Relaxed crystal structures

SrTe2O7 (Imma), relaxed in r2SCAN:
{"group": "Imma", "cell": {"a": 7.297, "b": 10.149, "c": 7.473}, "sites": [["Sr", "4d", 0.25, 0.25, 0.75], ["Te", "4c", 0.25, 0.25, 0.25], ["Te", "4b", 0, 0, 0.5], ["O", "4e", 0, 0.25, 0.1579], ["O", "8h", 0, 0.4184, 0.7189], ["O", "16j", 0.2008, 0.3772, 0.4329]]}

SrTe2O7 (P212121), relaxed in r2SCAN:
{"group": "P2_12_12_1", "cell": {"a": 6.902, "b": 9.028, "c": 9.56}, "sites": [["Sr", "4a", 0.0799, 0.1282, 0.0134], ["Te", "4a", 0.034, 0.5672, 0.9188], ["Te", "4a", 0.22, 0.33, 0.668], ["O", "4a", 0.0146, 0.6273, 0.1178], ["O", "4a", 0.0514, 0.7727, 0.8519], ["O", "4a", 0.0529, 0.88, 0.5457], ["O", "4a", 0.1143, 0.5257, 0.7234], ["O", "4a", 0.1935, 0.4207, 0.4762], ["O", "4a", 0.2096, 0.7174, 0.3462], ["O", "4a", 0.2405, 0.1215, 0.6061]]}

SrTe2O7 (P212121), relaxed in r2SCANh:
{"group": "P2_12_12_1", "cell": {"a": 6.883, "b": 8.999, "c": 9.519}, "sites": [["Sr", "4a", 0.0806, 0.1287, 0.0145], ["Te", "4a", 0.0348, 0.5677, 0.9189], ["Te", "4a", 0.2189, 0.33, 0.6679], ["O", "4a", 0.0163, 0.6278, 0.1175], ["O", "4a", 0.0515, 0.7726, 0.8519], ["O", "4a", 0.0516, 0.8808, 0.5453], ["O", "4a", 0.1144, 0.5252, 0.7239], ["O", "4a", 0.1935, 0.4203, 0.4764], ["O", "4a", 0.2106, 0.7174, 0.3459], ["O", "4a", 0.2389, 0.1222, 0.6059]]}

Si2TeO7 (Pa-3), relaxed in r2SCAN:
{"group": "Pa-3", "cell": {"a": 8.101}, "sites": [["Te", "4a", 0, 0, 0], ["Si", "8c", 0.3848, 0.3848, 0.3848], ["O", "4b", 0.5, 0.5, 0.5], ["O", "24d", 0.3866, 0.4358, 0.1922]]}

PbV2O7 (P-31c), relaxed in r2SCAN:
{"group": "P-31c", "cell": {"a": 5.333, "c": 14.327}, "sites": [["Pb", "2b", 0, 0, 0], ["V", "4f", "1/3", "2/3", 0.1269], ["O", "2c", "1/3", "2/3", 0.25], ["O", "12i", 0.0554, 0.3505, 0.0879]]}

CaTe2O7 (P212121), relaxed in r2SCAN:
{"group": "P2_12_12_1", "cell": {"a": 6.493, "b": 8.908, "c": 9.697}, "sites": [["Ca", "4a", 0.0661, 0.1343, -0.0034], ["Te", "4a", 0.0204, 0.5604, 0.9162], ["Te", "4a", 0.2348, 0.3318, 0.6679], ["O", "4a", -0.0107, 0.6176, 0.1139], ["O", "4a", 0.0487, 0.7685, 0.8548], ["O", "4a", 0.0774, 0.8696, 0.5549], ["O", "4a", 0.1096, 0.5251, 0.7239], ["O", "4a", 0.1956, 0.4311, 0.4806], ["O", "4a", 0.1962, 0.7146, 0.3458], ["O", "4a", 0.2672, 0.1194, 0.6093]]}

PbTe2O7 (P212121), relaxed in r2SCAN+U:
{"group": "P2_12_12_1", "cell": {"a": 7.075, "b": 9.101, "c": 9.441}, "sites": [["Pb", "4a", 0.0889, 0.145, 0.0162], ["Te", "4a", 0.0379, 0.5706, 0.9229], ["Te", "4a", 0.2083, 0.3299, 0.6666], ["O", "4a", 0.0283, 0.6319, 0.1236], ["O", "4a", 0.0564, 0.7737, 0.8516], ["O", "4a", 0.0466, 0.8836, 0.5357], ["O", "4a", 0.111, 0.5245, 0.725], ["O", "4a", 0.1933, 0.42, 0.4739], ["O", "4a", 0.2255, 0.7225, 0.3479], ["O", "4a", 0.2277, 0.1244, 0.6013]]}

Si2TeO7 (P-31c), relaxed in r2SCAN+U:
{"group": "P-31c", "cell": {"a": 4.946, "c": 12.893}, "sites": [["Si", "4f", "1/3", "2/3", 0.1261], ["Te", "2b", 0, 0, 0], ["O", "2c", "1/3", "2/3", 0.25], ["O", "12i", 0.0494, 0.3328, 0.0864]]}

BaTe2O7 (P212121), relaxed in r2SCAN:
{"group": "P2_12_12_1", "cell": {"a": 7.363, "b": 9.245, "c": 9.215}, "sites": [["Ba", "4a", 0.0943, 0.1363, 0.063], ["Te", "4a", 0.0468, 0.5742, 0.9264], ["Te", "4a", 0.1947, 0.3277, 0.6699], ["O", "4a", 0.0466, 0.6414, 0.1298], ["O", "4a", 0.0617, 0.7748, 0.8499], ["O", "4a", 0.0345, 0.8952, 0.5231], ["O", "4a", 0.1117, 0.5236, 0.7243], ["O", "4a", 0.1907, 0.414, 0.4715], ["O", "4a", 0.2394, 0.7232, 0.3531], ["O", "4a", 0.2101, 0.1274, 0.5992]]}

SrTe2O7 (P2/c), relaxed in r2SCAN:
{"group": "P2/c", "cell": {"a": 5.625, "b": 4.988, "c": 9.789, "beta": 91.46}, "sites": [["Sr", "2e", 0, 0.2254, 0.25], ["Te", "4g", 0.424, 0.2529, 0.5762], ["O", "2f", 0.5, 0.9261, 0.25], ["O", "4g", 0.1403, 0.3626, 0.6377], ["O", "4g", 0.2874, 0.0736, 0.9964], ["O", "4g", 0.3829, 0.4276, 0.3935]]}

SrTe2O7 (P31), relaxed in r2SCAN:
{"group": "P3_1", "cell": {"a": 7.307, "c": 17.762}, "sites": [["Sr", "3a", 0.6528, 0.1423, 0.1531], ["Sr", "3a", 0.1466, 0.1311, 0.1667], ["Te", "3a", 0.3267, -0.0104, -0.0036], ["Te", "3a", 0.8294, 0.4919, -0.0043], ["Te", "3a", 0.3312, 0.4994, -0.0005], ["Te", "3a", 0.6865, 0.6824, 0.164], ["O", "3a", 0.3, 0.9462, 0.0981], ["O", "3a", 0.3379, 0.0385, 0.8957], ["O", "3a", 0.6326, 0.1985, 0.0107], ["O", "3a", 0.2371, 0.2068, 0.0177], ["O", "3a", 0.429, 0.7897, 0.9849], ["O", "3a", 0.0209, 0.7844, 0.9792], ["O", "3a", 0.7812, 0.5205, 0.0997], ["O", "3a", 0.4108, 0.5299, 0.1061], ["O", "3a", 0.2573, 0.4615, 0.8942], ["O", "3a", 0.8634, 0.4639, 0.8875], ["O", "3a", 0.6041, 0.5426, 0.9591], ["O", "3a", 0.0465, 0.4325, 0.0307], ["O", "3a", 0.7861, 0.9184, 0.1042], ["O", "3a", 0.865, 0.0861, 0.8916]]}
